Relaxed crystal structures

Ca3In2O6 (Pmc21), relaxed in r2SCAN:
{"group": "Pmc2_1", "cell": {"a": 3.22, "b": 10.916, "c": 16.593}, "sites": [["Ca", "2a", 0, 0.1092, 0.0013], ["Ca", "2a", 0, 0.1312, 0.3954], ["Ca", "2a", 0, 0.3714, 0.6928], ["Ca", "2b", 0.5, 0.1533, 0.1881], ["Ca", "2b", 0.5, 0.3405, 0.903], ["Ca", "2b", 0.5, 0.3868, 0.5], ["In", "2a", 0, 0.0972, 0.7735], ["In", "2a", 0, 0.3824, 0.088], ["In", "2a", 0, 0.4002, 0.3122], ["In", "2b", 0.5, 0.1261, 0.5937], ["O", "2a", 0, 0.0018, 0.1404], ["O", "2a", 0, 0.1995, 0.8792], ["O", "2a", 0, 0.2543, 0.5589], ["O", "2a", 0, 0.2952, 0.2063], ["O", "2a", 0, 0.4684, 0.9656], ["O", "2b", 0.5, 0.0396, 0.4799], ["O", "2b", 0.5, 0.033, 0.3018], ["O", "2b", 0.5, 0.2075, 0.7137], ["O", "2b", 0.5, 0.25, 0.0509], ["O", "2b", 0.5, 0.2954, 0.3728], ["O", "2b", 0.5, 0.4691, 0.7919], ["O", "2b", 0.5, 0.4896, 0.6198]]}

Sr3Ga2O6 (R3c), relaxed in r2SCAN:
{"group": "R3c", "cell": {"a": 11.443, "c": 27.942}, "sites": [["Sr", "6a", 0, 0, 0], ["Sr", "6a", 0, 0, 0.1191], ["Sr", "6a", 0, 0, 0.2465], ["Sr", "18b", 0.0143, 0.4924, 0.3668], ["Sr", "18b", 0.0159, 0.5065, 0.619], ["Ga", "18b", 0.0263, 0.4974, 0.5029], ["Ga", "18b", 0.1714, 0.3592, 0.0672], ["O", "18b", 0.0064, 0.2857, 0.8816], ["O", "18b", 0.0536, 0.1804, 0.0575], ["O", "18b", 0.0587, 0.2248, 0.78], ["O", "18b", 0.0975, 0.4209, 0.0207], ["O", "18b", 0.1796, 0.0825, 0.6811], ["O", "18b", 0.1992, 0.4472, 0.1245]]}

Sr3Ga2O6 (R3c), relaxed in HSEsol:
{"group": "R3c", "cell": {"a": 11.332, "c": 27.706}, "sites": [["Sr", "6a", 0, 0, 0], ["Sr", "6a", 0, 0, 0.1187], ["Sr", "6a", 0, 0, 0.2459], ["Sr", "18b", 0.0155, 0.4925, 0.3663], ["Sr", "18b", 0.0165, 0.5061, 0.6188], ["Ga", "18b", 0.0265, 0.4967, 0.5024], ["Ga", "18b", 0.1706, 0.359, 0.0669], ["O", "18b", 0.0062, 0.2859, 0.8816], ["O", "18b", 0.0511, 0.18, 0.0572], ["O", "18b", 0.057, 0.2244, 0.7795], ["O", "18b", 0.098, 0.4215, 0.0201], ["O", "18b", 0.1793, 0.0828, 0.6805], ["O", "18b", 0.1985, 0.4471, 0.1243]]}

Mg3Ga2Se6 (R3), relaxed in r2SCAN:
{"group": "R3", "cell": {"a": 7.153, "c": 19.765}, "sites": [["Mg", "9b", 0.0056, 0.3143, 0], ["Ga", "3a", 0, 0, 0.1687], ["Ga", "3a", 0, 0, 0.505], ["Se", "3a", 0, 0, 0.2914], ["Se", "3a", 0, 0, 0.6285], ["Se", "3a", 0, 0, 0.9468], ["Se", "9b", 0.0221, 0.3348, 0.1316]]}

Sr3B2S6 (C2/c), relaxed in r2SCAN:
{"group": "C2/c", "cell": {"a": 10.241, "b": 6.646, "c": 15.512, "beta": 102.3}, "sites": [["Sr", "4e", 0, 0.0192, 0.25], ["Sr", "8f", 0.1628, 0.4862, 0.5868], ["B", "8f", 0.1386, 0.3967, 0.8649], ["S", "8f", 0.0744, 0.2027, 0.9294], ["S", "8f", 0.111, 0.3416, 0.3923], ["S", "8f", 0.2218, 0.3069, 0.7801]]}
